Relaxed structures from a DFT study of one K atom on free-standing graphene with a 21.8° tilt boundary of pentagons and heptagons

They can include metastable forms and reference structures, such as a clean host or a free molecule. Learned potentials proposed many of the starting structures, and made any amorphous part.

A slab (C96K, net moment 0.6 μB), relaxed in r2SCAN+rVV10:
97
Lattice="13.051 0 0 0 19.346 0 0 0 14" pbc="T T F"
C 9.412 0.003 5.674
C 11.621 0.722 5.729
C 10.266 1.11 5.7
C 10.266 18.24 5.683
C 11.621 18.629 5.718
C 2.888 0.002 5.841
C 8.021 0.002 5.792
C 12.61 1.718 5.847
C 9.779 2.383 5.836
C 9.779 16.967 5.814
C 12.61 17.632 5.832
C 3.74 18.242 5.85
C 1.503 0.002 5.853
C 5.09 0.723 5.861
C 3.74 1.108 5.859
C 0.949 1.389 5.88
C 7.471 1.385 5.864
C 6.076 1.713 5.899
C 3.256 2.38 5.918
C 1.843 2.523 5.931
C 8.367 2.522 5.892
C 12.134 3.086 5.921
C 10.736 3.414 5.93
C 10.736 15.935 5.905
C 5.605 16.264 5.939
C 12.134 16.264 5.9
C 1.843 16.826 5.915
C 8.367 16.827 5.873
C 3.256 16.97 5.902
C 6.076 17.637 5.887
C 0.949 17.961 5.87
C 7.471 17.964 5.853
C 5.09 18.627 5.855
C 5.605 3.086 5.958
C 4.211 3.414 5.974
C 1.383 3.87 5.992
C 7.908 3.869 5.984
C 0 4.163 6
C 6.524 4.162 6.009
C 3.74 4.739 6.042
C 10.265 4.738 6.026
C 2.32 4.941 6.05
C 8.844 4.939 6.041
C 12.586 13.834 6.047
C 2.32 14.408 6.027
C 8.844 14.41 6.017
C 3.74 14.61 6.019
C 10.265 14.611 6.002
C 0 15.186 5.977
C 6.524 15.188 5.988
C 1.383 15.479 5.971
C 7.908 15.48 5.962
C 4.211 15.936 5.953
C 6.06 5.515 6.075
C 12.586 5.516 6.069
C 4.676 5.809 6.09
C 11.202 5.809 6.084
C 1.847 6.265 6.116
C 8.372 6.265 6.117
C 0.452 6.592 6.124
C 6.978 6.591 6.126
C 4.217 7.156 6.146
C 10.743 7.155 6.146
C 4.217 12.193 6.13
C 10.743 12.194 6.129
C 0.452 12.758 6.105
C 6.978 12.758 6.107
C 1.847 13.085 6.096
C 8.372 13.085 6.095
C 4.676 13.54 6.069
C 11.201 13.541 6.062
C 6.06 13.834 6.054
C 2.804 7.299 6.168
C 9.329 7.299 6.171
C 6.504 7.964 6.171
C 13.029 7.964 6.169
C 5.111 8.29 6.17
C 11.636 8.29 6.17
C 2.317 8.57 6.223
C 8.843 8.57 6.229
C 0.965 8.956 6.212
C 7.491 8.956 6.217
C 3.17 9.675 6.228
C 4.557 9.675 6.193
C 9.696 9.675 6.234
C 11.082 9.675 6.195
C 0.965 10.393 6.207
C 7.491 10.394 6.211
C 2.317 10.78 6.214
C 8.843 10.78 6.22
C 5.111 11.059 6.16
C 11.636 11.06 6.16
C 6.504 11.385 6.16
C 13.029 11.385 6.157
C 2.804 12.05 6.151
C 9.329 12.051 6.154
K 10.526 19.302 8.326

A slab (C96K, net moment 0.6 μB), relaxed in r2SCAN+rVV10:
97
Lattice="13.051 0 0 0 19.346 0 0 0 14" pbc="T T F"
C 5.093 0.714 5.72
C 3.738 1.103 5.688
C 3.738 18.233 5.693
C 5.093 18.621 5.722
C 2.884 19.341 5.675
C 6.081 1.71 5.833
C 3.251 2.375 5.819
C 3.251 16.96 5.823
C 6.081 17.625 5.835
C 1.493 19.341 5.789
C 8.026 19.341 5.849
C 9.411 19.341 5.839
C 11.613 0.715 5.855
C 10.263 1.101 5.851
C 0.943 1.378 5.854
C 7.472 1.382 5.869
C 12.599 1.706 5.888
C 9.778 2.373 5.904
C 1.838 2.515 5.876
C 8.365 2.516 5.916
C 5.606 3.079 5.902
C 12.128 3.078 5.941
C 4.208 3.407 5.909
C 4.208 15.928 5.912
C 5.606 16.257 5.905
C 12.128 16.257 5.942
C 1.838 16.82 5.879
C 8.365 16.819 5.916
C 9.778 16.962 5.905
C 12.599 17.63 5.889
C 0.943 17.957 5.855
C 7.472 17.953 5.87
C 10.263 18.235 5.852
C 11.613 18.62 5.855
C 10.734 3.406 5.955
C 1.38 3.862 5.964
C 7.906 3.863 5.972
C 6.523 4.156 5.978
C 13.046 4.155 5.989
C 3.736 4.731 6.003
C 10.263 4.732 6.02
C 2.316 4.932 6.018
C 8.843 4.934 6.027
C 6.057 5.509 6.046
C 6.057 13.826 6.047
C 2.316 14.403 6.02
C 8.843 14.401 6.028
C 3.736 14.604 6.006
C 10.263 14.603 6.02
C 6.523 15.179 5.98
C 13.046 15.18 5.991
C 1.38 15.473 5.966
C 7.906 15.472 5.973
C 10.734 15.928 5.956
C 12.583 5.508 6.053
C 4.673 5.801 6.061
C 11.199 5.802 6.067
C 1.844 6.257 6.092
C 8.37 6.258 6.092
C 0.45 6.584 6.102
C 6.975 6.585 6.1
C 4.214 7.148 6.123
C 10.74 7.149 6.123
C 2.8 7.291 6.146
C 9.326 7.292 6.143
C 6.501 7.957 6.147
C 13.027 7.957 6.149
C 5.108 8.282 6.149
C 11.634 8.283 6.149
C 5.108 11.053 6.15
C 11.634 11.052 6.149
C 6.501 11.378 6.147
C 13.027 11.378 6.15
C 2.8 12.044 6.147
C 9.326 12.043 6.144
C 4.214 12.187 6.124
C 10.74 12.186 6.123
C 0.45 12.751 6.104
C 6.975 12.751 6.101
C 1.844 13.078 6.094
C 8.37 13.077 6.093
C 4.673 13.534 6.062
C 11.199 13.533 6.068
C 12.583 13.827 6.054
C 2.315 8.562 6.205
C 8.84 8.563 6.199
C 0.963 8.949 6.196
C 7.488 8.949 6.191
C 3.167 9.667 6.215
C 4.554 9.667 6.178
C 9.693 9.667 6.208
C 11.079 9.667 6.176
C 0.963 10.386 6.196
C 7.488 10.386 6.191
C 2.315 10.773 6.206
C 8.84 10.772 6.199
K 4.005 0.009 8.325

A slab (C96K, net moment 0.6 μB), relaxed in r2SCAN+rVV10:
97
Lattice="13.051 0 0 0 19.346 0 0 0 14" pbc="T T F"
C 11.615 0.72 5.741
C 11.615 18.624 5.748
C 1.506 -0.001 5.773
C 2.893 -0.001 5.783
C 8.023 -0.001 5.807
C 9.412 -0.001 5.769
C 5.094 0.72 5.806
C 3.745 1.106 5.791
C 10.262 1.105 5.76
C 0.951 1.39 5.783
C 7.473 1.384 5.824
C 6.08 1.711 5.828
C 12.605 1.717 5.77
C 3.259 2.379 5.814
C 9.778 2.379 5.802
C 1.846 2.524 5.815
C 8.366 2.519 5.83
C 12.132 3.087 5.815
C 4.214 3.413 5.849
C 10.735 3.413 5.828
C 1.385 3.871 5.849
C 12.132 16.258 5.836
C 1.846 16.821 5.834
C 8.366 16.826 5.848
C 3.259 16.966 5.833
C 9.778 16.966 5.821
C 6.08 17.634 5.841
C 12.605 17.628 5.783
C 0.951 17.955 5.794
C 7.473 17.962 5.834
C 3.745 18.239 5.801
C 10.262 18.24 5.77
C 5.094 18.626 5.812
C 5.607 3.084 5.85
C 7.908 3.867 5.867
C 0 4.163 5.854
C 6.525 4.161 5.879
C 3.741 4.739 5.886
C 10.265 4.738 5.879
C 2.321 4.941 5.887
C 8.844 4.938 5.893
C 6.061 5.515 5.915
C 12.586 5.516 5.899
C 4.677 5.809 5.921
C 11.202 5.808 5.91
C 1.848 6.265 5.932
C 8.372 6.264 5.938
C 0.453 6.592 5.937
C 6.978 6.591 5.947
C 4.677 13.537 5.944
C 11.202 13.537 5.933
C 6.061 13.831 5.937
C 12.586 13.829 5.922
C 2.321 14.404 5.912
C 8.844 14.407 5.917
C 3.741 14.606 5.911
C 10.265 14.607 5.903
C 0 15.182 5.877
C 6.525 15.184 5.901
C 1.385 15.475 5.872
C 7.908 15.478 5.889
C 4.214 15.932 5.872
C 10.735 15.932 5.851
C 5.607 16.261 5.871
C 4.218 7.156 5.96
C 10.743 7.155 5.954
C 2.805 7.299 5.972
C 9.329 7.298 5.972
C 6.505 7.963 5.982
C 13.03 7.963 5.973
C 5.112 8.289 5.983
C 11.637 8.288 5.975
C 2.318 8.569 6.017
C 8.844 8.568 6.018
C 0.966 8.955 6.01
C 7.491 8.954 6.015
C 3.171 9.672 6.03
C 4.557 9.673 6.007
C 9.696 9.672 6.027
C 11.082 9.673 6
C 0.966 10.39 6.016
C 7.491 10.391 6.021
C 2.318 10.776 6.026
C 8.844 10.777 6.027
C 5.112 11.056 5.993
C 11.637 11.057 5.985
C 6.505 11.382 5.994
C 13.03 11.382 5.986
C 2.805 12.046 5.991
C 9.329 12.047 5.99
C 4.218 12.189 5.978
C 10.743 12.19 5.972
C 0.453 12.754 5.957
C 6.978 12.754 5.967
C 1.848 13.081 5.955
C 8.372 13.082 5.96
K 12.913 0.011 8.259
